Relaxed surfaces of MnIrBi4 (P21212)

Miller indices refer to the conventional cell with roughly a = 6.0 Å, b = 7.0 Å, c = 7.3 Å. A slab's termination, or an adsorbate's site, needn't be the most stable one. Unless it was free, the lattice is the bulk crystal's, which may come from another functional.

A (012) slab (32 Bi, 8 Ir and 8 Mn atoms, net moment 30.5 μB), relaxed in r2SCAN+rVV10:
48
Lattice="6.149 0 0 0 15.714 0 0 0 26.9496" pbc="T T F"
Bi 1.681 4.63 7.533
Bi 2.607 9.178 7.717
Bi 1.632 12.04 8.211
Bi 4.805 2.589 8.405
Bi 0.684 0.24 8.634
Mn 0.932 7.072 8.808
Bi 4.196 6.109 8.855
Ir 2.128 2.455 9.013
Bi 5.257 9.346 9.116
Bi 4.165 13.44 9.22
Ir 0.074 4.519 9.856
Mn 3.303 0.347 9.985
Ir 2.982 8.071 10.345
Mn 6.094 11.885 10.43
Bi 1.922 10.306 11.427
Bi 1.222 14.327 11.409
Bi 1.778 2.967 11.514
Bi 1.052 6.488 11.518
Bi 4.487 4.323 12.091
Bi 4.878 0.298 12.299
Bi 4.916 8.332 12.317
Bi 4.126 12.191 12.378
Mn 3.047 6.598 13.303
Ir 6.108 10.525 13.325
Mn 6.121 2.542 13.647
Ir 3.033 14.328 13.625
Bi 1.842 0.808 14.633
Bi 1.051 12.663 14.572
Bi 1.803 8.842 14.65
Bi 1.413 4.816 14.859
Bi 4.127 2.652 15.432
Bi 4.853 6.173 15.436
Bi 4.296 10.526 15.54
Bi 4.996 14.548 15.522
Mn 3.019 12.969 16.52
Ir 6.056 1.068 16.605
Mn 0.229 8.793 16.964
Ir 3.148 4.621 17.094
Bi 1.091 11.414 17.73
Bi 2.182 15.508 17.834
Ir 5.202 6.685 17.937
Mn 4.006 2.068 18.142
Bi 1.121 3.031 18.095
Bi 3.758 8.899 18.316
Bi 1.731 6.55 18.545
Bi 4.707 12.814 18.738
Bi 5.682 15.676 19.232
Bi 4.756 4.51 19.417

A (011) slab (48 Bi, 12 Ir and 12 Mn atoms, net moment 44.2 μB), relaxed in r2SCAN+rVV10 with the first 32 atoms held:
72
Lattice="9.991 0 0 0 12.2979 0 0 0 29.4442" pbc="T T F"
Mn 9.072 0 11.787
Mn 9.072 6.149 11.787
Bi 7.155 4.197 12.225
Bi 7.155 10.346 12.225
Bi 4.941 1.122 12.384
Bi 4.941 7.271 12.384
Mn 3.024 3.074 12.822
Mn 3.024 9.223 12.822
Bi 1.003 4.904 13.513
Bi 1.003 11.053 13.513
Bi 8.601 1.952 13.697
Bi 8.601 8.101 13.697
Ir 6.725 0 14.094
Ir 6.725 6.149 14.094
Bi 2.297 1.245 14.83
Bi 4.716 4.319 14.774
Bi 2.297 7.393 14.83
Bi 4.716 10.468 14.774
Ir 0.288 3.074 15.51
Ir 0.288 9.223 15.51
Bi 8.403 5.027 15.907
Bi 8.403 11.176 15.907
Bi 6.01 1.83 16.09
Bi 6.01 7.979 16.09
Mn 3.989 0 16.782
Mn 3.989 6.149 16.782
Bi 2.072 4.197 17.219
Bi 2.072 10.346 17.219
Bi 9.849 1.122 17.379
Bi 9.849 7.271 17.379
Mn 7.932 3.074 17.817
Mn 7.932 9.223 17.817
Bi 0.482 7.687 7.414
Bi 2.093 10.422 7.36
Bi 9.885 1.546 7.86
Bi 4.08 4.53 8.022
Mn 8.104 9.16 7.994
Bi 3.909 8.137 8.443
Bi 5.99 11.019 8.421
Bi 3.839 1.499 8.57
Ir 1.983 6.24 9.137
Mn 6.917 4.536 9.218
Ir 1.593 0.053 9.334
Bi 9.921 4.395 9.346
Bi 7.39 1.169 9.75
Bi 7.266 7.269 9.766
Bi 9.729 10.424 9.827
Ir 5.294 3.011 10.438
Ir 5.359 9.237 10.528
Bi 3.476 11.152 10.908
Bi 3.494 5.031 11.026
Bi 1.013 2.02 11.112
Bi 1.136 7.957 11.077
Bi 3.543 1.987 18.527
Bi 5.828 5.011 18.497
Bi 5.726 10.897 18.718
Ir 6.054 7.772 18.847
Bi 3.268 7.98 19.048
Ir 1.759 12.268 19.118
Ir 1.332 5.997 19.275
Mn 8.253 6.311 19.347
Bi 9.601 10.52 19.858
Bi 7.028 1.261 20.024
Bi 9.611 3.932 20.078
Ir 5.117 3.204 20.348
Mn 9.899 1.113 20.433
Bi 3.369 10.791 20.727
Bi 3.037 4.835 21.172
Bi 0.238 7.756 21.191
Bi 6.929 7.687 21.394
Bi 2.919 1.638 21.538
Bi 6.995 4.552 21.821

A (102) slab (32 Bi, 8 Ir and 8 Mn atoms, net moment 30.3 μB), relaxed in r2SCAN+rVV10 with the first 24 atoms held:
48
Lattice="7.0026 0 0 0 14.2134 0 0 0 24.9713" pbc="T T F"
Bi 6.08 1.547 10.328
Bi 4.424 5.092 10.313
Bi 4.533 12.074 10.342
Bi 5.971 8.567 10.421
Mn 3.501 0.39 10.812
Ir 0 11.066 10.841
Ir 3.501 7.633 11.048
Mn 0 4.096 11.076
Bi 1.032 6.625 11.546
Bi 2.47 10.132 11.467
Bi 2.578 2.938 11.561
Bi 0.923 13.607 11.575
Bi 4.533 6.754 13.425
Bi 6.08 10.44 13.41
Bi 4.424 13.985 13.396
Bi 5.971 3.246 13.504
Ir 0 5.746 13.924
Mn 3.501 9.283 13.895
Ir 3.501 2.312 14.13
Mn 0 12.989 14.159
Bi 1.032 1.304 14.629
Bi 2.47 4.812 14.55
Bi 2.578 11.832 14.644
Bi 0.923 8.287 14.658
Bi 5.889 0.289 7.254
Bi 4.62 3.803 7.295
Bi 4.367 11.113 7.271
Bi 6.065 7.463 7.393
Bi 2.444 1.788 8.104
Ir 6.908 2.727 8.145
Mn 3.542 6.35 8.055
Mn 6.948 10.071 8.262
Ir 3.531 13.578 8.342
Bi 0.921 5.21 8.412
Bi 2.585 8.85 8.435
Bi 0.994 12.579 8.453
Bi 4.496 0.799 16.518
Bi 6.086 4.528 16.537
Bi 4.422 8.168 16.559
Ir 0.029 14.015 16.629
Mn 3.446 3.308 16.71
Ir 3.407 10.651 16.826
Mn 0.04 7.029 16.916
Bi 5.945 11.591 16.867
Bi 2.563 5.916 17.579
Bi 0.866 2.266 17.7
Bi 1.119 9.576 17.677
Bi 2.388 13.09 17.717

A (001) slab (16 Bi, 4 Ir and 4 Mn atoms, net moment 14.1 μB), relaxed in r2SCAN+rVV10:
24
Lattice="6.149 0 0 0 7.0026 0 0 0 26.9478" pbc="T T F"
Bi 1.257 2.627 7.284
Bi 4.892 4.376 7.284
Mn 0 0 7.619
Bi 4.186 1.047 9.087
Bi 1.963 5.956 9.087
Ir 3.074 3.501 9.264
Bi 1.093 2.449 10.747
Bi 5.056 4.554 10.747
Ir 0 0 10.812
Mn 3.074 3.501 12.444
Bi 4.295 0.931 12.638
Bi 1.854 6.071 12.638
Bi 1.221 2.57 14.31
Bi 4.928 4.433 14.31
Mn 0 0 14.503
Ir 3.074 3.501 16.135
Bi 4.168 1.053 16.2
Bi 1.981 5.95 16.2
Ir 0 0 17.684
Bi 1.111 2.455 17.861
Bi 5.038 4.548 17.861
Mn 3.074 3.501 19.329
Bi 4.331 0.875 19.663
Bi 1.818 6.128 19.663
